Relaxed crystal structures

Li2BeH4 (P21/c), relaxed in r2SCAN:
{"group": "P2_1/c", "cell": {"a": 6.957, "b": 8.26, "c": 8.185, "beta": 92.89}, "sites": [["Li", "4e", 0.0803, 0.0734, 0.2943], ["Li", "4e", 0.1822, 0.0749, 0.9414], ["Li", "4e", 0.3423, 0.0901, 0.5904], ["Li", "4e", 0.3787, 0.7151, 0.589], ["Be", "4e", 0.0159, 0.7067, 0.9349], ["Be", "4e", 0.4664, 0.0697, 0.2002], ["H", "4e", 0.0393, 0.1302, 0.7165], ["H", "4e", 0.0519, 0.6249, 0.4095], ["H", "4e", 0.1511, 0.2032, 0.4704], ["H", "4e", 0.1676, 0.6277, 0.0273], ["H", "4e", 0.2824, 0.4952, 0.6505], ["H", "4e", 0.4015, 0.0585, 0.8258], ["H", "4e", 0.4734, 0.0922, 0.374], ["H", "4e", 0.4865, 0.7171, 0.378]]}

Li2BeH4 (R-3), relaxed in r2SCAN:
{"group": "R-3", "cell": {"a": 12.37, "c": 8.568}, "sites": [["Be", "18f", 0.1902, 0.9726, 0.7557], ["Li", "18f", 0.2018, 0.9551, 0.4319], ["Li", "18f", 0.1621, 0.9697, 0.0999], ["H", "18f", 0.2386, 0.103, 0.7283], ["H", "18f", 0.3001, 0.9652, 0.7883], ["H", "18f", 0.1164, 0.9528, 0.892], ["H", "18f", 0.1193, 0.8977, 0.6236]]}

Li2BeH4 (I-42d), relaxed in r2SCAN:
{"group": "I-42d", "cell": {"a": 6.446, "c": 5.795}, "sites": [["Li", "8d", 0.2163, 0.25, 0.125], ["Be", "4b", 0, 0, 0.5], ["H", "16e", 0.314, 0.5288, 0.1336]]}

LiBeH3 (R-3), relaxed in r2SCAN:
{"group": "R-3", "cell": {"a": 13.026, "c": 5.241}, "sites": [["Li", "18f", 0.4464, 0.3707, -0.0406], ["Be", "18f", 0.1855, 0.1706, 0.0788], ["H", "18f", 0.1079, 0.1588, 0.8659], ["H", "18f", 0.2977, 0.2371, 0.9697], ["H", "18f", 0.1748, 0.2209, 0.3133]]}

Li2BeH4 (I41/a), relaxed in r2SCAN:
{"group": "I4_1/a", "origin": 1, "cell": {"a": 4.795, "c": 12.155}, "sites": [["Be", "4a", 0, 0, 0], ["Li", "8e", 0, 0, 0.2053], ["H", "16f", 0.2046, 0.1369, 0.0654]]}

Li2BeH4 (P-42c), relaxed in r2SCAN:
{"group": "P-42c", "cell": {"a": 4.705, "c": 9.414}, "sites": [["Be", "2a", 0, 0, 0.25], ["Li", "2e", 0, 0, 0], ["Li", "2b", 0.5, 0, 0.25], ["H", "8n", 0.1844, 0.1609, 0.3423]]}

Li2BeH4 (R-3), relaxed in r2SCAN:
{"group": "R-3", "cell": {"a": 16.612, "c": 7.09}, "sites": [["Be", "18f", 0.4518, 0.0219, 0.2166], ["Li", "18f", 0.4007, 0.934, 0.5147], ["Li", "18f", 0.4177, 0.027, 0.8833], ["H", "18f", 0.3967, 1.0309, 0.3631], ["H", "18f", 0.5134, 0.9972, 0.3073], ["H", "18f", 0.3908, 0.946, 0.1001], ["H", "18f", 0.491, 0.1048, 0.1088]]}

Li2BeH4 (I41/a), relaxed in r2SCAN:
{"group": "I4_1/a", "origin": 2, "cell": {"a": 11.95, "c": 8.066}, "sites": [["Be", "16f", 0.0448, 0.0051, 0.2604], ["Li", "16f", 0.0938, 0.0772, 0.5443], ["Li", "16f", 0.0874, 0.9219, 0.9816], ["H", "16f", 0.1498, 0.0135, 0.3421], ["H", "16f", 0.9613, 0.0539, 0.3604], ["H", "16f", 0.058, 0.0653, 0.1084], ["H", "16f", 0.0243, 0.8904, 0.2254]]}

LiBeH3 (P-1), relaxed in r2SCAN:
{"group": "P-1", "cell": {"a": 6.805, "b": 6.165, "c": 6.037, "alpha": 90.32, "beta": 97.11, "gamma": 103.9}, "sites": [["Li", "2i", 0.1871, 0.4321, 0.7418], ["Li", "2i", 0.2021, 0.9255, 0.7539], ["Li", "2i", 0.4945, 0.2482, 0.4884], ["Be", "2i", 0.183, 0.3835, 0.2746], ["Be", "2i", 0.175, 0.9519, 0.2716], ["Be", "2i", 0.3748, 0.7186, 0.0639], ["H", "2i", 0.4375, 0.2291, 0.7928], ["H", "2i", 0.3888, 0.7233, 0.8299], ["H", "2i", 0.314, 0.4635, 0.4738], ["H", "2i", 0.3035, 0.9362, 0.4716], ["H", "2i", 0.0211, 0.6343, 0.7045], ["H", "2i", 0.0356, 0.1338, 0.7238], ["H", "2i", 0.243, 0.4982, 0.0771], ["H", "2i", 0.239, 0.8655, 0.0778], ["H", "2i", 0.2289, 0.1797, 0.2106]]}

Li2BeH4 (P21/c), relaxed in r2SCAN:
{"group": "P2_1/a", "cell": {"a": 7.457, "b": 4.855, "c": 7.473, "beta": 107.04}, "sites": [["Li", "4e", 0.1344, 0.3882, 0.4139], ["Li", "4e", 0.3937, 0.6026, 0.1371], ["Be", "4e", 0.2513, 0.0365, 0.2516], ["H", "4e", 0.4259, 0.903, 0.3271], ["H", "4e", 0.1522, 0.8859, 0.091], ["H", "4e", 0.1532, 1.0086, 0.389], ["H", "4e", 0.2611, 0.3254, 0.2241]]}
